Relaxed point defects in Y6Mg23 (Fm-3m)

Each is one defect in a periodic cell, named by the atoms that it adds and removes. Nearby atoms may have rearranged, and its site needn't be the most stable one. Unless it was free, the lattice is the bulk crystal's, which may come from another functional.

One interstitial H atom (HMg23Y6), relaxed in r2SCAN with the lattice free:
30
Lattice="-7.1135 -0.0177 7.1135 0 7.0958 7.0958 -7.0958 0 -7.0958" pbc="T T T"
Mg -8.875 1.698 -1.692
Mg -5.416 1.713 -1.706
Y -11.543 0.017 -0.01
Mg -7.116 0.013 -0.006
Mg -3.588 3.54 0.012
Y -7.142 4.289 0.02
Mg -8.852 1.681 1.73
Mg -5.43 1.698 1.753
Mg -11.843 2.381 2.42
Mg -2.427 2.399 2.401
Mg -9.55 4.674 2.428
Mg -4.729 4.701 2.401
Y -7.142 7.082 2.814
Mg -7.14 3.547 3.555
Mg -0.038 3.54 3.563
Mg -3.588 7.09 3.563
Y -7.111 0.017 4.422
Mg -9.542 2.381 4.721
Mg -4.729 2.4 4.703
Mg -11.843 4.682 4.721
Mg -2.427 4.701 4.703
Mg -5.43 5.349 5.404
Mg -8.852 5.372 5.421
H -5.993 1.136 5.967
Y -7.111 2.681 7.085
Mg -3.581 3.547 7.114
Y -2.84 7.082 7.116
Mg -8.844 5.38 8.818
Mg -5.447 5.372 8.826
Mg -3.581 7.085 10.651
